Relaxed structures from a DFT study of Ta(N(CH3)2)4(NH3) adsorbed on N-terminated ε-TaN(10-11)

They can include metastable forms and reference structures, such as a clean host or a free molecule. Learned potentials proposed many of the starting structures, and made any amorphous part.

A slab (C8H27N89Ta85), relaxed in rev-vdW-DF2 with the first 98 atoms held:
209
Lattice="14.9646 0 0 -5.2147 13.088 0 0 0 27.5" pbc="T T F"
N 11.251 1.442 6
N 1.955 3.312 6
N 7.623 5.182 6
N -1.673 7.051 6
N 3.996 8.921 6
N 9.664 10.791 6
N 0.368 12.661 6
Ta 7.607 0.112 6.553
Ta 13.276 1.981 6.553
Ta 3.98 3.851 6.553
Ta 9.648 5.721 6.553
Ta 0.352 7.59 6.553
Ta 6.02 9.46 6.553
Ta -3.276 11.33 6.553
N 3.023 0.073 6.961
Ta 1.599 1.541 6.961
N 8.692 1.943 6.961
Ta 7.267 3.411 6.961
N -0.604 3.812 6.961
Ta -2.029 5.281 6.961
N 5.064 5.682 6.961
Ta 3.64 7.15 6.961
N 10.732 7.552 6.961
Ta 9.308 9.02 6.961
N 1.436 9.422 6.961
Ta 0.012 10.89 6.961
N 7.105 11.291 6.961
Ta 5.68 12.76 6.961
Ta 4.886 1.101 7.369
Ta 10.555 2.971 7.369
Ta 1.259 4.841 7.369
Ta 6.927 6.711 7.369
Ta -2.369 8.58 7.369
Ta 3.3 10.45 7.369
Ta 8.968 12.32 7.369
N -0.182 1.239 7.922
N 5.487 3.109 7.922
N 11.155 4.979 7.922
N 1.859 6.848 7.922
N 7.527 8.718 7.922
N -1.769 10.588 7.922
N 3.9 12.457 7.922
N 6.716 0.673 8.447
N 12.385 2.542 8.447
N 3.089 4.412 8.447
N 8.757 6.282 8.447
N -0.539 8.151 8.447
N 5.129 10.021 8.447
N -4.167 11.891 8.447
Ta 8.741 1.212 9
Ta -0.555 3.081 9
Ta 5.113 4.951 9
Ta 10.782 6.821 9
Ta 1.486 8.69 9
Ta 7.154 10.56 9
Ta -2.142 12.43 9
Ta 12.029 0.772 9.408
N 4.157 1.173 9.408
Ta 2.733 2.641 9.408
N 9.826 3.043 9.408
Ta 8.401 4.511 9.408
N 0.529 4.912 9.408
Ta -0.895 6.381 9.408
N 6.198 6.782 9.408
Ta 4.773 8.251 9.408
N -3.098 8.652 9.408
Ta 10.442 10.12 9.408
N 2.57 10.521 9.408
Ta 1.146 11.99 9.408
N 8.239 12.391 9.408
Ta 0.352 0.332 9.816
Ta 6.02 2.201 9.816
Ta 11.689 4.071 9.816
Ta 2.393 5.941 9.816
Ta 8.061 7.811 9.816
Ta -1.235 9.68 9.816
Ta 4.433 11.55 9.816
N 10.248 0.469 10.369
N 0.952 2.339 10.369
N 6.62 4.209 10.369
N 12.289 6.078 10.369
N 2.993 7.948 10.369
N 8.661 9.818 10.369
N -0.635 11.688 10.369
N 7.85 1.772 10.894
N -1.446 3.642 10.894
N 4.223 5.512 10.894
N 9.891 7.382 10.894
N 0.595 9.251 10.894
N 6.263 11.121 10.894
N -3.033 12.991 10.894
Ta 4.206 0.442 11.447
Ta 9.875 2.312 11.447
Ta 0.579 4.181 11.447
Ta 6.247 6.051 11.447
Ta -3.049 7.921 11.447
Ta 2.619 9.79 11.447
Ta 8.288 11.66 11.447
Ta 13.175 1.865 11.847
Ta 9.556 5.604 11.845
Ta 0.253 7.471 11.844
N 7.334 7.872 11.848
N 14.595 0.402 11.859
N 5.279 2.272 11.851
Ta 3.866 3.745 11.871
N 10.965 4.131 11.854
N 1.675 6.009 11.853
Ta 5.918 9.343 11.855
N -1.957 9.739 11.856
Ta -3.368 11.214 11.852
N 3.709 11.617 11.858
Ta 2.294 13.086 11.852
Ta 1.491 1.445 12.282
Ta 7.154 3.3 12.271
Ta 12.82 5.169 12.261
Ta 3.529 7.042 12.274
Ta 9.199 8.911 12.263
Ta -0.098 10.777 12.263
Ta 5.568 12.65 12.265
N 11.392 1.574 12.793
N 2.073 3.446 12.811
N 7.772 5.313 12.782
N -1.533 7.182 12.789
N 4.128 9.062 12.793
N 9.805 10.925 12.792
N 0.505 12.797 12.789
N 8.978 2.83 13.331
N -0.33 4.702 13.321
N 11.017 8.442 13.334
N 1.718 10.315 13.326
N 7.383 12.178 13.334
N 3.306 0.968 13.391
N 5.357 6.539 13.39
Ta 5.373 1.601 13.91
Ta 11.045 3.471 13.931
Ta 1.747 5.33 13.918
Ta 7.433 7.219 13.908
Ta -1.872 9.077 13.936
Ta 3.794 10.959 13.933
Ta 9.45 12.827 13.93
Ta -2.324 12.219 14.241
Ta 8.558 1.046 14.278
N 0.727 1.539 14.297
Ta -0.747 2.908 14.252
N 6.466 3.402 14.337
N 12.104 5.287 14.324
Ta 10.613 6.643 14.262
N 2.788 7.17 14.3
Ta 1.298 8.521 14.255
N 8.482 9.041 14.317
Ta 6.976 10.383 14.27
N -0.806 10.887 14.328
N 4.838 12.78 14.322
Ta 4.98 4.75 14.371
Ta 11.95 0.741 14.595
Ta 8.347 4.482 14.586
Ta -0.968 6.341 14.584
Ta 4.72 8.22 14.604
Ta 10.373 10.088 14.587
Ta 1.076 11.958 14.585
Ta 2.635 2.559 14.692
N 8.856 6.329 15.143
N -4.082 11.918 15.148
N 6.788 0.709 15.174
N 12.474 2.566 15.161
N -0.436 8.163 15.163
N 5.227 10.057 15.156
N 3.076 4.508 15.321
H 1.867 6.385 16.439
H 5.623 7.311 16.354
H 6.109 2.337 16.475
N 5.31 5.235 16.629
H 3.825 6.765 16.561
H 3.873 0.446 16.78
H 7.187 4.213 16.795
N 2.457 2.046 16.891
C 4.867 6.613 16.882
H 0.473 1.289 16.987
H 7.273 5.989 16.994
H 0.593 3.072 17.104
H 0.342 5.717 17.072
H -3.015 13.034 17.068
Ta 3.673 3.855 17.237
C 6.657 5.102 17.206
C 2.949 0.716 17.313
N 5.524 2.394 17.323
C 1.061 2.126 17.402
C 1.38 6.032 17.352
H 5.28 1.416 17.502
H 4.943 6.907 17.944
N 2.113 4.952 17.977
H 1.267 6.889 18.046
H 6.131 2.681 18.097
H 6.612 4.956 18.302
H 3.121 0.684 18.408
H 1.043 2.049 18.505
H 0.395 4.439 19.093
N 4.252 3.884 19.239
C 1.46 4.688 19.261
H 3.88 5.948 19.525
H 4.571 1.801 19.557
H 1.931 3.854 19.79
H 1.48 5.584 19.909
C 4.694 2.768 20.062
C 4.311 5.09 20.054
H 5.359 5.339 20.322
H 5.755 2.862 20.384
H 4.096 2.717 20.994
H 3.766 4.966 21.011

A slab (C8H27N89Ta85), relaxed in rev-vdW-DF2 with the first 98 atoms held:
209
Lattice="14.9646 0 0 -5.2147 13.088 0 0 0 27.5" pbc="T T F"
N 11.251 1.442 6
N 1.955 3.312 6
N 7.623 5.182 6
N -1.673 7.051 6
N 3.996 8.921 6
N 9.664 10.791 6
N 0.368 12.661 6
Ta 7.607 0.112 6.553
Ta 13.276 1.981 6.553
Ta 3.98 3.851 6.553
Ta 9.648 5.721 6.553
Ta 0.352 7.59 6.553
Ta 6.02 9.46 6.553
Ta -3.276 11.33 6.553
N 3.023 0.073 6.961
Ta 1.599 1.541 6.961
N 8.692 1.943 6.961
Ta 7.267 3.411 6.961
N -0.604 3.812 6.961
Ta -2.029 5.281 6.961
N 5.064 5.682 6.961
Ta 3.64 7.15 6.961
N 10.732 7.552 6.961
Ta 9.308 9.02 6.961
N 1.436 9.422 6.961
Ta 0.012 10.89 6.961
N 7.105 11.291 6.961
Ta 5.68 12.76 6.961
Ta 4.886 1.101 7.369
Ta 10.555 2.971 7.369
Ta 1.259 4.841 7.369
Ta 6.927 6.711 7.369
Ta -2.369 8.58 7.369
Ta 3.3 10.45 7.369
Ta 8.968 12.32 7.369
N -0.182 1.239 7.922
N 5.487 3.109 7.922
N 11.155 4.979 7.922
N 1.859 6.848 7.922
N 7.527 8.718 7.922
N -1.769 10.588 7.922
N 3.9 12.457 7.922
N 6.716 0.673 8.447
N 12.385 2.542 8.447
N 3.089 4.412 8.447
N 8.757 6.282 8.447
N -0.539 8.151 8.447
N 5.129 10.021 8.447
N -4.167 11.891 8.447
Ta 8.741 1.212 9
Ta -0.555 3.081 9
Ta 5.113 4.951 9
Ta 10.782 6.821 9
Ta 1.486 8.69 9
Ta 7.154 10.56 9
Ta -2.142 12.43 9
Ta 12.029 0.772 9.408
N 4.157 1.173 9.408
Ta 2.733 2.641 9.408
N 9.826 3.043 9.408
Ta 8.401 4.511 9.408
N 0.529 4.912 9.408
Ta -0.895 6.381 9.408
N 6.198 6.782 9.408
Ta 4.773 8.251 9.408
N -3.098 8.652 9.408
Ta 10.442 10.12 9.408
N 2.57 10.521 9.408
Ta 1.146 11.99 9.408
N 8.239 12.391 9.408
Ta 0.352 0.332 9.816
Ta 6.02 2.201 9.816
Ta 11.689 4.071 9.816
Ta 2.393 5.941 9.816
Ta 8.061 7.811 9.816
Ta -1.235 9.68 9.816
Ta 4.433 11.55 9.816
N 10.248 0.469 10.369
N 0.952 2.339 10.369
N 6.62 4.209 10.369
N 12.289 6.078 10.369
N 2.993 7.948 10.369
N 8.661 9.818 10.369
N -0.635 11.688 10.369
N 7.85 1.772 10.894
N -1.446 3.642 10.894
N 4.223 5.512 10.894
N 9.891 7.382 10.894
N 0.595 9.251 10.894
N 6.263 11.121 10.894
N -3.033 12.991 10.894
Ta 4.206 0.442 11.447
Ta 9.875 2.312 11.447
Ta 0.579 4.181 11.447
Ta 6.247 6.051 11.447
Ta -3.049 7.921 11.447
Ta 2.619 9.79 11.447
Ta 8.288 11.66 11.447
Ta 13.174 1.868 11.85
N 1.665 6.012 11.849
N 7.335 7.882 11.836
Ta 5.915 9.347 11.85
Ta 7.513 0 11.856
N 14.592 0.399 11.851
N 5.284 2.282 11.855
Ta 3.858 3.749 11.867
N 10.96 4.138 11.859
Ta 9.543 5.606 11.852
Ta 0.252 7.475 11.852
N -1.955 9.737 11.862
Ta -3.366 11.213 11.852
N 3.71 11.612 11.858
Ta 7.166 3.306 12.25
Ta 1.493 1.436 12.265
Ta 12.819 5.174 12.271
Ta 3.529 7.024 12.281
Ta 9.206 8.916 12.26
Ta -0.101 10.782 12.264
Ta 5.571 12.647 12.265
N 11.389 1.583 12.793
N 2.077 3.449 12.824
N 7.757 5.325 12.777
N -1.531 7.179 12.813
N 4.126 9.053 12.793
N 9.809 10.924 12.787
N 0.506 12.793 12.788
N -0.333 4.692 13.339
N 11.016 8.428 13.34
N 1.715 10.323 13.32
N 7.384 12.183 13.33
N 3.305 0.959 13.366
N 8.972 2.847 13.377
N 5.37 6.533 13.411
Ta 5.369 1.595 13.911
Ta 11.036 3.473 13.933
Ta 1.721 5.323 13.915
Ta 7.446 7.262 13.881
Ta -1.865 9.071 13.94
Ta 3.788 10.965 13.938
Ta 9.452 12.812 13.915
N 6.415 3.364 14.221
Ta 1.317 8.53 14.248
Ta 8.562 1.025 14.261
N 0.742 1.512 14.263
Ta -0.711 2.899 14.278
N 12.071 5.293 14.298
Ta 10.564 6.635 14.273
N 2.798 7.152 14.313
N 8.488 9.059 14.308
Ta 6.97 10.392 14.264
N -0.813 10.891 14.326
Ta -2.317 12.236 14.261
N 4.852 12.771 14.325
Ta 4.973 4.762 14.412
Ta 11.956 0.753 14.592
Ta -0.965 6.308 14.629
Ta 4.723 8.242 14.577
Ta 10.384 10.088 14.588
Ta 1.08 11.958 14.587
Ta 2.596 2.554 14.686
Ta 8.175 4.5 14.671
N 6.8 0.705 15.163
N 12.486 2.579 15.167
N 8.802 6.356 15.161
N -0.408 8.175 15.153
N 5.227 10.06 15.166
N -4.076 11.919 15.152
N 3.135 4.519 15.366
N 6.399 4.919 16.197
H 2.701 6.983 16.329
H -1.776 4.918 16.404
H 6.196 7.011 16.431
H 8.136 3.531 16.521
H 6.512 2.836 16.71
H 0.881 0.505 16.815
N 2.125 2.238 16.835
H -0.855 6.487 16.834
H -0.011 2.046 16.867
C 7.032 3.793 16.858
Ta 1.818 4.435 16.935
C 6.381 6.108 17.056
H 1.294 7.293 17.112
C 0.887 1.526 17.23
H 4.202 1.89 17.211
C -1.181 5.469 17.177
N 2.142 6.714 17.161
H 3.174 0.451 17.275
C 3.221 1.525 17.533
H 7.355 6.29 17.544
N -0.06 4.701 17.661
H 5.59 6.032 17.82
H 7.205 3.993 17.927
H -1.912 5.701 17.973
H 2.66 6.982 18.004
H 4.664 3.59 18.183
H 0.833 1.46 18.331
H 3.117 1.63 18.629
H -1.206 3.185 18.63
N 2.845 4.524 18.721
C -0.434 3.943 18.861
C 4.166 4.02 19.057
H 0.436 3.423 19.283
H 4.807 4.843 19.433
H -0.841 4.619 19.637
H 1.373 5.769 19.615
C 2.363 5.343 19.826
H 4.138 3.254 19.858
H 3.061 6.177 20.059
H 2.281 4.744 20.755

A slab (C8H27N89Ta85), relaxed in rev-vdW-DF2 with the first 98 atoms held:
209
Lattice="14.9646 0 0 -5.2147 13.088 0 0 0 27.5" pbc="T T F"
N 11.251 1.442 6
N 1.955 3.312 6
N 7.623 5.182 6
N -1.673 7.051 6
N 3.996 8.921 6
N 9.664 10.791 6
N 0.368 12.661 6
Ta 7.607 0.112 6.553
Ta 13.276 1.981 6.553
Ta 3.98 3.851 6.553
Ta 9.648 5.721 6.553
Ta 0.352 7.59 6.553
Ta 6.02 9.46 6.553
Ta -3.276 11.33 6.553
N 3.023 0.073 6.961
Ta 1.599 1.541 6.961
N 8.692 1.943 6.961
Ta 7.267 3.411 6.961
N -0.604 3.812 6.961
Ta -2.029 5.281 6.961
N 5.064 5.682 6.961
Ta 3.64 7.15 6.961
N 10.732 7.552 6.961
Ta 9.308 9.02 6.961
N 1.436 9.422 6.961
Ta 0.012 10.89 6.961
N 7.105 11.291 6.961
Ta 5.68 12.76 6.961
Ta 4.886 1.101 7.369
Ta 10.555 2.971 7.369
Ta 1.259 4.841 7.369
Ta 6.927 6.711 7.369
Ta -2.369 8.58 7.369
Ta 3.3 10.45 7.369
Ta 8.968 12.32 7.369
N -0.182 1.239 7.922
N 5.487 3.109 7.922
N 11.155 4.979 7.922
N 1.859 6.848 7.922
N 7.527 8.718 7.922
N -1.769 10.588 7.922
N 3.9 12.457 7.922
N 6.716 0.673 8.447
N 12.385 2.542 8.447
N 3.089 4.412 8.447
N 8.757 6.282 8.447
N -0.539 8.151 8.447
N 5.129 10.021 8.447
N -4.167 11.891 8.447
Ta 8.741 1.212 9
Ta -0.555 3.081 9
Ta 5.113 4.951 9
Ta 10.782 6.821 9
Ta 1.486 8.69 9
Ta 7.154 10.56 9
Ta -2.142 12.43 9
Ta 12.029 0.772 9.408
N 4.157 1.173 9.408
Ta 2.733 2.641 9.408
N 9.826 3.043 9.408
Ta 8.401 4.511 9.408
N 0.529 4.912 9.408
Ta -0.895 6.381 9.408
N 6.198 6.782 9.408
Ta 4.773 8.251 9.408
N -3.098 8.652 9.408
Ta 10.442 10.12 9.408
N 2.57 10.521 9.408
Ta 1.146 11.99 9.408
N 8.239 12.391 9.408
Ta 0.352 0.332 9.816
Ta 6.02 2.201 9.816
Ta 11.689 4.071 9.816
Ta 2.393 5.941 9.816
Ta 8.061 7.811 9.816
Ta -1.235 9.68 9.816
Ta 4.433 11.55 9.816
N 10.248 0.469 10.369
N 0.952 2.339 10.369
N 6.62 4.209 10.369
N 12.289 6.078 10.369
N 2.993 7.948 10.369
N 8.661 9.818 10.369
N -0.635 11.688 10.369
N 7.85 1.772 10.894
N -1.446 3.642 10.894
N 4.223 5.512 10.894
N 9.891 7.382 10.894
N 0.595 9.251 10.894
N 6.263 11.121 10.894
N -3.033 12.991 10.894
Ta 4.206 0.442 11.447
Ta 9.875 2.312 11.447
Ta 0.579 4.181 11.447
Ta 6.247 6.051 11.447
Ta -3.049 7.921 11.447
Ta 2.619 9.79 11.447
Ta 8.288 11.66 11.447
Ta 13.185 1.865 11.843
Ta 3.882 3.733 11.845
N 10.962 4.133 11.845
Ta -3.377 11.213 11.846
Ta 7.495 0.008 11.875
N 14.593 0.391 11.854
N 5.303 2.27 11.853
Ta 9.544 5.604 11.855
N 1.671 6 11.855
Ta 0.261 7.475 11.851
N 7.336 7.876 11.859
Ta 5.921 9.346 11.853
N -1.957 9.749 11.858
N 3.692 11.622 11.853
Ta 1.482 1.428 12.26
Ta 7.157 3.299 12.278
Ta 12.828 5.173 12.262
Ta 3.531 7.037 12.264
Ta 9.196 8.91 12.265
Ta -0.097 10.794 12.277
Ta 5.566 12.649 12.271
N 11.4 1.573 12.779
N 2.095 3.443 12.788
N 7.755 5.321 12.794
N -1.53 7.187 12.792
N 4.133 9.057 12.791
N 9.803 10.922 12.793
N 0.489 12.797 12.816
N 3.295 0.96 13.317
N -0.319 4.704 13.333
N 5.346 6.572 13.333
N 11.013 8.44 13.334
N 7.389 12.179 13.33
N 8.987 2.797 13.392
N 1.714 10.318 13.386
Ta 5.358 1.598 13.921
Ta 11.062 3.481 13.899
Ta 1.755 5.338 13.935
Ta 7.422 7.218 13.935
Ta -1.883 9.088 13.929
Ta 3.785 10.947 13.914
Ta 9.453 12.819 13.931
Ta 1.31 8.479 14.246
Ta -2.343 12.257 14.247
N 0.767 1.547 14.322
Ta -0.722 2.905 14.259
N 6.417 3.423 14.311
Ta 4.928 4.774 14.263
N 12.11 5.303 14.315
Ta 10.606 6.645 14.268
N 2.822 7.144 14.327
N 8.467 9.039 14.323
Ta 6.973 10.394 14.279
N -0.855 10.897 14.292
N 4.874 12.756 14.334
Ta 8.594 1.013 14.385
Ta 11.976 0.746 14.584
Ta 2.656 2.603 14.58
Ta 8.355 4.481 14.599
Ta -0.964 6.349 14.587
Ta 4.702 8.22 14.589
Ta 10.364 10.089 14.593
Ta 1.046 11.901 14.682
N 12.485 2.594 15.137
N -0.446 8.18 15.148
N 3.185 4.423 15.165
N 8.859 6.316 15.159
N 5.204 10.061 15.175
N -4.084 11.916 15.162
N 6.673 0.749 15.336
H 9.402 3.591 16.318
H 4.546 11.785 16.396
H 4.78 1.882 16.541
H 7.593 3.12 16.581
N 9.011 1.532 16.664
H 10.88 0.47 16.795
C 8.639 2.942 16.88
H 2.055 9.862 16.917
H -1.312 11.108 16.874
N 0.767 11.562 16.852
H 10.997 2.246 16.965
H -0.934 12.85 17.021
C 10.372 1.373 17.204
H 5.367 3.415 17.232
H 0.344 9.503 17.181
Ta 7.387 0.17 17.251
C -0.617 11.842 17.319
N 3.986 11.831 17.263
C 1.136 10.238 17.398
H 3.633 10.873 17.369
C 5.131 2.357 17.471
H 8.741 3.253 17.934
H 4.645 11.968 18.035
N 6.267 1.661 18.052
H 4.288 2.377 18.191
H 10.361 1.251 18.306
H -0.693 11.751 18.414
H 1.29 10.292 18.491
H 6.771 3.43 19.092
C 6.596 2.357 19.298
N 2.304 12.674 19.267
H 4.4 12.519 19.7
H 0.258 13.068 19.667
H 7.49 1.938 19.773
H 5.754 2.31 20.013
H 3.47 11.017 20.013
C 3.425 12.126 20.028
C 1.134 12.615 20.141
H 0.881 11.566 20.399
H 6.535 0.049 21.1
H 3.336 12.418 21.09

A slab (C8H27N89Ta85), relaxed in rev-vdW-DF2 with the first 98 atoms held:
209
Lattice="14.9646 0 0 -5.2147 13.088 0 0 0 27.5" pbc="T T F"
N 11.251 1.442 6
N 1.955 3.312 6
N 7.623 5.182 6
N -1.673 7.051 6
N 3.996 8.921 6
N 9.664 10.791 6
N 0.368 12.661 6
Ta 7.607 0.112 6.553
Ta 13.276 1.981 6.553
Ta 3.98 3.851 6.553
Ta 9.648 5.721 6.553
Ta 0.352 7.59 6.553
Ta 6.02 9.46 6.553
Ta -3.276 11.33 6.553
N 3.023 0.073 6.961
Ta 1.599 1.541 6.961
N 8.692 1.943 6.961
Ta 7.267 3.411 6.961
N -0.604 3.812 6.961
Ta -2.029 5.281 6.961
N 5.064 5.682 6.961
Ta 3.64 7.15 6.961
N 10.732 7.552 6.961
Ta 9.308 9.02 6.961
N 1.436 9.422 6.961
Ta 0.012 10.89 6.961
N 7.105 11.291 6.961
Ta 5.68 12.76 6.961
Ta 4.886 1.101 7.369
Ta 10.555 2.971 7.369
Ta 1.259 4.841 7.369
Ta 6.927 6.711 7.369
Ta -2.369 8.58 7.369
Ta 3.3 10.45 7.369
Ta 8.968 12.32 7.369
N -0.182 1.239 7.922
N 5.487 3.109 7.922
N 11.155 4.979 7.922
N 1.859 6.848 7.922
N 7.527 8.718 7.922
N -1.769 10.588 7.922
N 3.9 12.457 7.922
N 6.716 0.673 8.447
N 12.385 2.542 8.447
N 3.089 4.412 8.447
N 8.757 6.282 8.447
N -0.539 8.151 8.447
N 5.129 10.021 8.447
N -4.167 11.891 8.447
Ta 8.741 1.212 9
Ta -0.555 3.081 9
Ta 5.113 4.951 9
Ta 10.782 6.821 9
Ta 1.486 8.69 9
Ta 7.154 10.56 9
Ta -2.142 12.43 9
Ta 12.029 0.772 9.408
N 4.157 1.173 9.408
Ta 2.733 2.641 9.408
N 9.826 3.043 9.408
Ta 8.401 4.511 9.408
N 0.529 4.912 9.408
Ta -0.895 6.381 9.408
N 6.198 6.782 9.408
Ta 4.773 8.251 9.408
N -3.098 8.652 9.408
Ta 10.442 10.12 9.408
N 2.57 10.521 9.408
Ta 1.146 11.99 9.408
N 8.239 12.391 9.408
Ta 0.352 0.332 9.816
Ta 6.02 2.201 9.816
Ta 11.689 4.071 9.816
Ta 2.393 5.941 9.816
Ta 8.061 7.811 9.816
Ta -1.235 9.68 9.816
Ta 4.433 11.55 9.816
N 10.248 0.469 10.369
N 0.952 2.339 10.369
N 6.62 4.209 10.369
N 12.289 6.078 10.369
N 2.993 7.948 10.369
N 8.661 9.818 10.369
N -0.635 11.688 10.369
N 7.85 1.772 10.894
N -1.446 3.642 10.894
N 4.223 5.512 10.894
N 9.891 7.382 10.894
N 0.595 9.251 10.894
N 6.263 11.121 10.894
N -3.033 12.991 10.894
Ta 4.206 0.442 11.447
Ta 9.875 2.312 11.447
Ta 0.579 4.181 11.447
Ta 6.247 6.051 11.447
Ta -3.049 7.921 11.447
Ta 2.619 9.79 11.447
Ta 8.288 11.66 11.447
Ta 9.548 5.603 11.848
Ta 5.926 9.345 11.848
N -1.961 9.751 11.85
Ta -3.38 11.213 11.845
N 14.591 0.394 11.856
Ta 13.18 1.869 11.855
N 5.297 2.263 11.859
Ta 3.883 3.733 11.852
N 10.97 4.141 11.861
N 1.658 6.01 11.857
Ta 0.243 7.485 11.88
N 7.336 7.872 11.857
N 3.704 11.612 11.856
Ta 2.292 13.082 11.852
Ta 1.487 1.428 12.265
Ta 7.156 3.298 12.267
Ta 12.835 5.19 12.284
Ta 3.535 7.037 12.256
Ta 9.189 8.91 12.264
Ta -0.1 10.779 12.263
Ta 5.564 12.646 12.269
N 11.389 1.574 12.797
N 2.093 3.445 12.791
N 7.764 5.312 12.794
N -1.548 7.194 12.814
N 4.142 9.053 12.786
N 9.8 10.924 12.793
N 0.504 12.796 12.791
N 3.302 0.956 13.331
N 8.972 2.825 13.338
N 5.35 6.564 13.333
N 10.998 8.437 13.319
N 1.718 10.287 13.35
N 7.381 12.176 13.339
N -0.317 4.716 13.394
Ta 5.383 1.598 13.935
Ta 11.044 3.485 13.931
Ta 1.756 5.347 13.921
Ta 7.417 7.208 13.934
Ta -1.916 9.085 13.908
Ta 3.782 10.94 13.927
Ta 9.454 12.819 13.934
Ta 8.554 1.025 14.273
N 0.772 1.545 14.324
Ta -0.74 2.879 14.257
N 6.432 3.42 14.321
Ta 4.935 4.771 14.268
N 12.083 5.295 14.296
Ta 10.592 6.647 14.258
N 2.83 7.15 14.277
Ta 1.343 8.502 14.302
N 8.467 9.03 14.324
Ta 6.968 10.379 14.273
N -0.848 10.895 14.281
Ta -2.336 12.251 14.264
N 4.841 12.767 14.325
Ta 11.952 0.739 14.592
Ta 2.665 2.603 14.587
Ta 8.327 4.478 14.594
Ta 4.695 8.212 14.593
Ta 10.367 10.08 14.591
Ta 1.048 11.93 14.615
Ta -0.947 6.314 14.706
N 6.807 0.689 15.155
N 12.475 2.569 15.159
N 3.175 4.431 15.16
N 8.843 6.306 15.164
N 5.21 10.044 15.16
N -4.087 11.913 15.16
N -0.495 8.297 15.27
H 1.445 10.8 16.434
H -2.652 9.084 16.547
H 2.348 6.069 16.645
H -0.11 11.869 16.614
N -1.107 5.936 16.842
H 3.778 7.094 16.766
H 11.73 6.236 16.873
H 12.25 4.554 16.971
C 0.643 11.205 17.125
H 0.821 5.057 17.151
H 3.495 9.507 17.193
H -0.538 3.922 17.256
C 12.498 5.576 17.305
C 2.797 6.856 17.254
Ta -0.102 8.11 17.309
N 1.959 8.039 17.371
C -0.211 4.952 17.496
N -2.381 8.675 17.477
H -3.066 7.929 17.634
N 0.013 10.101 17.817
H 1.181 11.871 17.826
C 2.816 9.085 17.96
H -2.557 9.398 18.182
H 3.058 6.46 18.255
H 12.428 5.602 18.404
H 2.226 9.888 18.406
H -0.243 5.079 18.595
H -1.487 11.332 18.716
H 3.453 8.648 18.751
C -0.654 10.654 18.996
N -0.356 7.577 19.295
H -2.47 7.376 19.515
H -1.036 9.854 19.639
H 0.054 11.259 19.594
H 1.733 7.65 19.696
C -1.542 7.296 20.088
C 0.781 7.515 20.212
H -1.508 6.279 20.528
H 0.809 6.541 20.74
H -1.615 7.998 20.945
H 0.7 8.299 20.995
